Relaxed structures: Fm-3m Ca(110) on I-42m V3S(100)

6 cells of Ca(110) on 3 of V3S(100), with [1-1-1] along [010]; the film is strained by −0.3% and −2.5% in the plane and +0.6% along its normal. The learned potential PET-MAD placed the film on the substrate, for up to three pairs of terminations. DFT then relaxed up to 6 Å on each side of the interface, with the rest of the substrate held and the rest of the film rigid, and the same atoms of each slab alone.

The interface (Ca36S36V108), relaxed in r2SCAN+rVV10:
180
Lattice="0 9.3823 0 -13.5636 0 0 0 0 38.4" pbc="T T F"
V -9.042 0.001 6.997
V -4.521 0.001 6.997
V 0 0.001 6.997
S -11.303 9.378 7.112
S -6.781 9.378 7.112
S -2.26 9.378 7.112
V -12.441 2.474 7.692
V -7.92 2.474 7.692
V -3.398 2.474 7.692
V -10.165 6.916 7.686
V -5.644 6.916 7.686
V -1.123 6.916 7.686
S -13.56 4.7 7.915
S -9.039 4.7 7.915
S -4.518 4.7 7.915
V -10.162 1.756 8.302
V -5.64 1.756 8.302
V -1.119 1.756 8.302
V -12.447 7.619 8.297
V -7.926 7.619 8.297
V -3.405 7.619 8.297
V -11.298 4.687 8.719
V -6.777 4.687 8.719
V -2.256 4.687 8.719
V -12.44 0.779 9.314
V -7.918 0.779 9.314
V -3.397 0.779 9.314
V -10.168 8.6 9.313
V -5.646 8.6 9.313
V -1.125 8.6 9.313
S -11.344 2.736 10.031
S -6.823 2.736 10.031
S -2.301 2.736 10.031
S -11.261 6.64 10.029
S -6.74 6.64 10.029
S -2.219 6.64 10.029
V -9.083 3.373 10.061
V -4.562 3.373 10.061
V -0.041 3.373 10.061
V -13.524 6.009 10.065
V -9.003 6.009 10.065
V -4.481 6.009 10.065
V -10.113 0.912 10.953
V -5.591 0.912 10.953
V -1.07 0.912 10.953
V -12.491 8.467 10.952
V -7.97 8.467 10.952
V -3.449 8.467 10.952
V -11.304 4.687 11.39
V -6.783 4.687 11.39
V -2.262 4.687 11.39
V -12.399 1.898 11.948
V -7.878 1.898 11.948
V -3.357 1.898 11.948
V -10.208 7.482 11.948
V -5.687 7.482 11.948
V -1.166 7.482 11.948
S -9.042 4.691 12.031
S -4.521 4.691 12.031
S 0 4.691 12.031
S -11.303 0 12.749
S -6.782 0 12.749
S -2.261 0 12.749
V -10.136 2.813 12.857
V -5.614 2.813 12.857
V -1.093 2.813 12.857
V -12.47 6.569 12.857
V -7.949 6.569 12.857
V -3.428 6.569 12.857
V -9.042 0 13.4
V -4.521 0 13.4
V 0 0 13.4
V -12.378 3.834 13.879
V -7.857 3.834 13.879
V -3.336 3.834 13.879
V -10.228 5.548 13.879
V -5.707 5.548 13.879
V -1.185 5.548 13.879
V -11.303 1.335 14.736
V -6.782 1.335 14.736
V -2.261 1.335 14.736
S -9.042 1.987 14.736
S -4.521 1.987 14.736
S 0 1.987 14.736
S -9.042 7.396 14.736
S -4.521 7.396 14.736
S 0 7.396 14.736
V -11.303 8.047 14.736
V -6.782 8.047 14.736
V -2.261 8.047 14.736
V -5.701 3.844 15.611
V -1.2 3.846 15.583
V -10.21 3.862 15.573
V -12.387 5.527 15.565
V -7.836 5.54 15.581
V -3.337 5.54 15.61
V -0.031 0.007 16.053
V -9.015 9.376 16.056
V -4.525 9.379 16.096
V -12.472 2.834 16.582
V -3.454 2.821 16.599
V -7.946 2.85 16.58
V -1.108 6.546 16.579
V -10.138 6.558 16.592
V -5.578 6.559 16.606
S -11.303 0.012 16.674
S -6.791 9.337 16.758
S -2.262 9.381 16.754
S -0.027 4.672 17.422
S -8.994 4.752 17.434
V -10.169 1.913 17.478
V -1.195 1.962 17.54
S -4.508 4.693 17.485
V -12.45 7.488 17.45
V -5.712 1.906 17.57
V -7.859 7.377 17.579
V -3.341 7.445 17.62
V -11.3 4.686 18.058
V -6.763 4.67 18.182
V -2.254 4.71 18.198
V -12.486 0.847 18.497
V -10.133 8.55 18.5
V -7.978 0.831 18.575
V -3.418 0.835 18.634
V -5.647 8.517 18.645
V -1.086 8.539 18.599
V -4.471 3.2 19.332
V -9.072 3.357 19.267
V -13.556 6.08 19.279
S -11.274 6.637 19.328
S -11.33 2.771 19.4
V -13.525 3.338 19.379
V -9.069 6.02 19.45
V -4.506 6.123 19.36
S -6.859 2.705 19.561
S -2.231 2.714 19.565
S -6.785 6.624 19.606
S -2.176 6.674 19.65
V -0.649 0.974 20.078
V -8.429 8.399 20.067
V -10.417 0.842 20.177
V -5.462 0.947 20.19
V -3.646 8.386 20.222
V -12.239 8.539 20.168
Ca -11.411 4.775 21.389
Ca -6.059 4.518 21.509
Ca -2.224 4.689 21.58
Ca -3.063 1.415 21.911
Ca -8.357 1.745 21.862
Ca -0.725 7.75 21.924
Ca -6.225 7.947 21.998
Ca -12.699 1.679 22.831
Ca -10.371 8.188 22.949
Ca -8.598 5.041 23.81
Ca -5.792 1.706 24.03
Ca -3.54 7.86 23.985
Ca -12.127 5.047 25.296
Ca -9.671 1.916 25.538
Ca -2.429 2.127 25.535
Ca -5.066 5.02 25.51
Ca -7.316 8.171 25.649
Ca -0.265 8.387 25.641
Ca -12.955 2.041 27.585
Ca -6.173 2.041 27.585
Ca -8.434 5.168 27.585
Ca -1.652 5.168 27.585
Ca -10.695 8.296 27.585
Ca -3.913 8.296 27.585
Ca -9.569 2.039 29.525
Ca -2.788 2.039 29.525
Ca -11.83 5.167 29.525
Ca -5.048 5.167 29.525
Ca -7.309 8.294 29.525
Ca -0.527 8.294 29.525
Ca -12.958 2.038 31.444
Ca -6.176 2.038 31.444
Ca -8.437 5.165 31.444
Ca -1.655 5.165 31.444
Ca -10.698 8.292 31.444
Ca -3.916 8.292 31.444

The strained slab of Fm-3m Ca(110) alone (Ca36), relaxed in r2SCAN+rVV10:
36
Lattice="0 9.3823 0 -13.5636 0 0 0 0 23.04" pbc="T T F"
Ca -9.583 2.022 6.68
Ca -2.833 1.997 6.682
Ca -11.846 5.147 6.688
Ca -5.081 5.134 6.684
Ca -7.325 8.273 6.69
Ca -0.556 8.258 6.683
Ca -12.992 2.011 8.581
Ca -6.209 2.014 8.598
Ca -8.464 5.148 8.595
Ca -1.689 5.131 8.584
Ca -10.725 8.275 8.587
Ca -3.946 8.262 8.594
Ca -9.596 2.013 10.511
Ca -2.809 2.008 10.515
Ca -11.855 5.136 10.513
Ca -5.07 5.137 10.517
Ca -7.329 8.267 10.52
Ca -0.547 8.263 10.512
Ca -12.981 2.009 12.502
Ca -6.199 2.009 12.502
Ca -8.46 5.136 12.502
Ca -1.678 5.136 12.502
Ca -10.72 8.264 12.502
Ca -3.938 8.264 12.502
Ca -9.595 2.008 14.441
Ca -2.813 2.008 14.441
Ca -11.856 5.135 14.441
Ca -5.074 5.135 14.441
Ca -7.334 8.262 14.441
Ca -0.553 8.262 14.441
Ca -12.984 2.006 16.36
Ca -6.202 2.006 16.36
Ca -8.463 5.133 16.36
Ca -1.681 5.133 16.36
Ca -10.723 8.261 16.36
Ca -3.941 8.261 16.36

The interface (Ca36S36V108), relaxed in r2SCAN+rVV10:
180
Lattice="0 9.3823 0 -13.5636 0 0 0 0 38.4" pbc="T T F"
S -13.559 4.671 7.001
S -9.038 4.671 7.001
S -4.517 4.671 7.001
V -10.115 1.382 7.3
V -5.594 1.382 7.3
V -1.073 1.382 7.3
V -12.482 8.015 7.291
V -7.961 8.015 7.291
V -3.44 8.015 7.291
V -11.297 4.675 7.79
V -6.776 4.675 7.79
V -2.255 4.675 7.79
V -12.472 0.825 8.215
V -7.951 0.825 8.215
V -3.43 0.825 8.215
V -10.126 8.558 8.206
V -5.605 8.558 8.206
V -1.084 8.558 8.206
S -11.285 2.684 8.944
S -6.764 2.684 8.944
S -2.243 2.684 8.944
V -13.552 6.075 8.948
V -9.03 6.075 8.948
V -4.509 6.075 8.948
S -11.308 6.689 8.914
S -6.787 6.689 8.914
S -2.265 6.689 8.914
V -9.043 3.302 8.97
V -4.522 3.302 8.97
V -0.001 3.302 8.97
V -10.105 0.866 9.911
V -5.584 0.866 9.911
V -1.063 0.866 9.911
V -12.491 8.505 9.903
V -7.97 8.505 9.903
V -3.449 8.505 9.903
V -11.306 4.693 10.291
V -6.784 4.693 10.291
V -2.263 4.693 10.291
V -12.375 1.91 10.881
V -7.854 1.91 10.881
V -3.332 1.91 10.881
S -9.043 4.703 10.922
S -4.522 4.703 10.922
S -0.001 4.703 10.922
V -10.227 7.456 10.867
V -5.706 7.456 10.867
V -1.185 7.456 10.867
S -11.3 9.373 11.71
S -6.779 9.373 11.71
S -2.258 9.373 11.71
V -10.129 2.835 11.786
V -5.608 2.835 11.786
V -1.087 2.835 11.786
V -12.474 6.555 11.794
V -7.953 6.555 11.794
V -3.431 6.555 11.794
V -9.042 0 12.312
V -4.521 0 12.312
V 0 0 12.312
V -12.378 3.834 12.791
V -7.857 3.834 12.791
V -3.336 3.834 12.791
V -10.228 5.548 12.791
V -5.707 5.548 12.791
V -1.185 5.548 12.791
V -11.303 1.335 13.648
V -6.782 1.335 13.648
V -2.261 1.335 13.648
S -9.042 1.987 13.648
S -4.521 1.987 13.648
S 0 1.987 13.648
S -9.042 7.396 13.648
S -4.521 7.396 13.648
S 0 7.396 13.648
V -11.303 8.047 13.648
V -6.782 8.047 13.648
V -2.261 8.047 13.648
V -10.228 3.834 14.504
V -5.707 3.834 14.504
V -1.185 3.834 14.504
V -12.378 5.548 14.504
V -7.857 5.548 14.504
V -3.336 5.548 14.504
V -9.042 0 14.983
V -4.521 0 14.983
V 0 0 14.983
V -12.474 2.741 15.538
V -7.928 2.716 15.544
V -3.343 2.762 15.467
V -10.111 6.516 15.53
V -1.078 6.518 15.51
S -2.264 0.138 15.637
S -11.301 0.157 15.642
V -5.56 6.463 15.584
S -6.803 0.256 15.68
V -7.85 7.611 16.225
V -3.292 7.538 16.335
V -12.356 7.582 16.331
S -4.52 4.45 16.446
S -9.087 4.512 16.361
S -0.038 4.564 16.364
V -10.214 1.992 16.607
V -1.191 1.997 16.604
V -5.574 2.066 16.582
V -6.822 4.517 17.016
V -11.36 4.652 17.015
V -2.24 4.633 17.135
V -10.053 8.606 17.415
V -5.524 8.568 17.351
V -1.038 8.561 17.391
V -12.48 0.877 17.537
V -3.408 0.915 17.516
V -7.905 1.008 17.637
S -6.684 6.643 17.913
V -9.042 6.035 18.096
S -11.221 6.753 18.134
V -4.505 5.978 18.233
V -13.514 6.112 18.16
S -2.217 6.681 18.206
V -13.469 3.317 18.45
V -9.012 3.333 18.422
S -11.225 2.628 18.648
V -4.818 3.246 18.649
S -2.319 2.852 18.748
V -7.863 8.321 18.984
V -5.602 0.876 19.134
V -1.062 0.853 19.139
V -3.451 8.391 19.107
V -10.151 0.674 19.319
V -12.423 8.41 19.264
V -7.002 4.901 19.42
V -11.509 4.894 19.466
S -7.119 2.574 19.602
V -1.236 5.09 19.663
V -5.503 7.559 19.849
V -9.882 7.632 20.027
V -1.14 7.891 19.977
V -3.429 1.136 20.054
V -12.705 1.4 20.226
S -9.266 5.262 20.317
S -4.975 5.262 20.53
V -8.061 0.534 20.561
S -13.166 3.732 20.876
Ca -9.565 2.979 21.698
Ca -2.159 3.065 21.656
Ca -12.982 6.331 21.838
Ca -7.403 6.632 21.918
Ca -5.884 3.197 22.208
Ca -11.108 9.255 22.196
Ca -5.005 9.353 22.259
Ca -3.251 6.395 22.392
Ca -1.196 0.021 23.004
Ca -12.652 3.11 23.701
Ca -8.076 0.17 23.967
Ca -10.182 6.225 23.989
Ca -2.591 3.268 25.433
Ca -6.591 6.243 25.507
Ca -0.254 6.375 25.54
Ca -9.067 3.212 25.61
Ca -4.518 0.054 25.747
Ca -11.51 0.075 25.769
Ca -8.01 0.083 27.627
Ca -1.229 0.083 27.627
Ca -12.532 3.21 27.627
Ca -5.75 3.21 27.627
Ca -10.271 6.338 27.627
Ca -3.489 6.338 27.627
Ca -11.396 0.082 29.567
Ca -4.614 0.082 29.567
Ca -9.136 3.209 29.567
Ca -2.354 3.209 29.567
Ca -6.875 6.337 29.567
Ca -0.093 6.337 29.567
Ca -8.008 0.08 31.486
Ca -1.226 0.08 31.486
Ca -12.529 3.207 31.486
Ca -5.747 3.207 31.486
Ca -10.268 6.335 31.486
Ca -3.486 6.335 31.486

The interface (Ca36S36V108), relaxed in r2SCAN+rVV10:
180
Lattice="0 9.3823 0 -13.5636 0 0 0 0 38.4" pbc="T T F"
V -12.381 3.915 7.044
V -7.86 3.915 7.044
V -3.339 3.915 7.044
V -10.214 5.465 7.042
V -5.693 5.465 7.042
V -1.172 5.465 7.042
S -9.063 1.897 7.5
S -4.542 1.897 7.5
S -0.021 1.897 7.5
S -13.523 7.477 7.511
S -9.002 7.477 7.511
S -4.481 7.477 7.511
V -11.337 1.499 7.919
V -6.816 1.499 7.919
V -2.295 1.499 7.919
V -11.248 7.888 7.925
V -6.726 7.888 7.925
V -2.205 7.888 7.925
V -10.181 3.826 8.543
V -5.66 3.826 8.543
V -1.138 3.826 8.543
V -12.411 5.55 8.545
V -7.89 5.55 8.545
V -3.369 5.55 8.545
V -9.044 0 8.967
V -4.523 0 8.967
V -0.002 0 8.967
V -12.465 2.731 9.571
V -7.944 2.731 9.571
V -3.423 2.731 9.571
V -10.133 6.644 9.562
V -5.612 6.644 9.562
V -1.091 6.644 9.562
S -11.306 0.006 9.661
S -6.785 0.006 9.661
S -2.264 0.006 9.661
S -13.557 4.694 10.409
S -9.035 4.694 10.409
S -4.514 4.694 10.409
V -12.407 7.535 10.541
V -7.886 7.535 10.541
V -3.365 7.535 10.541
V -10.198 1.847 10.55
V -5.676 1.847 10.55
V -1.155 1.847 10.55
V -11.298 4.689 11.015
V -6.777 4.689 11.015
V -2.256 4.689 11.015
V -12.493 0.84 11.526
V -7.972 0.84 11.526
V -3.451 0.84 11.526
V -10.115 8.542 11.522
V -5.594 8.542 11.522
V -1.073 8.542 11.522
S -11.303 2.704 12.364
S -6.782 2.704 12.364
S -2.261 2.704 12.364
V -9.042 3.356 12.364
V -4.521 3.356 12.364
V 0 3.356 12.364
V -9.042 6.027 12.364
V -4.521 6.027 12.364
V 0 6.027 12.364
S -11.303 6.678 12.364
S -6.782 6.678 12.364
S -2.261 6.678 12.364
V -10.117 0.857 13.22
V -5.596 0.857 13.22
V -1.075 0.857 13.22
V -12.489 8.526 13.22
V -7.967 8.526 13.22
V -3.446 8.526 13.22
V -11.303 4.691 13.699
V -6.782 4.691 13.699
V -2.261 4.691 13.699
V -12.396 1.878 14.242
V -7.875 1.878 14.242
V -3.354 1.878 14.242
V -10.21 7.504 14.242
V -5.689 7.504 14.242
V -1.167 7.504 14.242
S -9.042 4.691 14.35
S -4.521 4.691 14.35
S 0 4.691 14.35
S -11.298 0.02 15.057
S -6.781 0.014 15.052
S -2.258 0.013 15.057
V -12.462 6.553 15.113
V -7.938 6.56 15.123
V -3.403 6.551 15.121
V -10.122 2.809 15.218
V -5.603 2.812 15.21
V -1.078 2.801 15.216
V -4.524 0.019 15.738
V -0.001 0.035 15.738
V -9.035 0.028 15.754
V -12.377 3.814 16.179
V -7.857 3.801 16.186
V -3.338 3.808 16.19
V -10.234 5.579 16.177
V -5.716 5.558 16.194
V -1.196 5.557 16.17
S -13.536 7.42 16.934
S -4.481 7.4 16.936
S -9.001 7.426 16.986
V -11.276 8.059 16.956
V -6.751 8.057 16.964
V -2.236 8.072 17.01
V -11.326 1.342 17.128
V -6.807 1.307 17.134
V -2.292 1.337 17.094
S -4.556 1.986 17.129
S -9.065 1.994 17.168
S -0.024 1.984 17.152
V -12.409 5.533 17.834
V -7.873 5.52 17.8
V -10.211 3.939 17.901
V -5.703 3.917 17.946
V -1.169 3.914 17.91
V -3.357 5.509 17.865
V -13.467 9.355 18.392
V -8.907 9.372 18.433
V -4.336 9.35 18.394
V -1.145 6.623 18.765
V -10.21 6.7 18.83
V -3.47 2.965 18.934
V -12.469 3.066 18.886
V -5.604 6.737 18.861
V -7.959 3.005 18.954
S -6.596 8.994 19.122
S -11.193 9.071 19.06
S -2.068 8.947 19.242
V -5.897 1.801 19.32
V -1.409 1.895 19.382
V -10.413 1.958 19.374
V -7.892 7.126 19.543
V -3.291 7.023 19.718
V -12.398 7.116 19.664
S -9.07 4.945 19.925
S -4.522 4.962 19.989
S -0.022 4.984 19.981
V -6.814 4.959 20.208
V -2.278 4.592 20.305
V -11.309 4.952 20.31
Ca -3.352 0.493 21.484
Ca -11.006 9.055 21.697
Ca -7.313 0.111 21.773
Ca -13.059 2.968 21.882
Ca -5.337 3.129 21.925
Ca -1.009 6.875 21.867
Ca -9.303 3.085 22.224
Ca -8.754 6.289 22.308
Ca -4.935 6.566 22.528
Ca -2.46 3.676 23.736
Ca -11.808 6.216 23.821
Ca -0.502 0.332 24.045
Ca -4.372 0.586 25.249
Ca -10.596 0.728 25.334
Ca -6.467 3.925 25.343
Ca -1.935 6.835 25.626
Ca -8.47 7.12 25.689
Ca -13.045 3.631 25.802
Ca -7.519 0.747 27.555
Ca -0.737 0.747 27.555
Ca -9.78 3.875 27.555
Ca -2.998 3.875 27.555
Ca -12.04 7.002 27.555
Ca -5.259 7.002 27.555
Ca -10.915 0.746 29.495
Ca -4.133 0.746 29.495
Ca -13.176 3.873 29.495
Ca -6.394 3.873 29.495
Ca -8.655 7.001 29.495
Ca -1.873 7.001 29.495
Ca -7.522 0.744 31.414
Ca -0.74 0.744 31.414
Ca -9.783 3.871 31.414
Ca -3.001 3.871 31.414
Ca -12.043 6.999 31.414
Ca -5.261 6.999 31.414
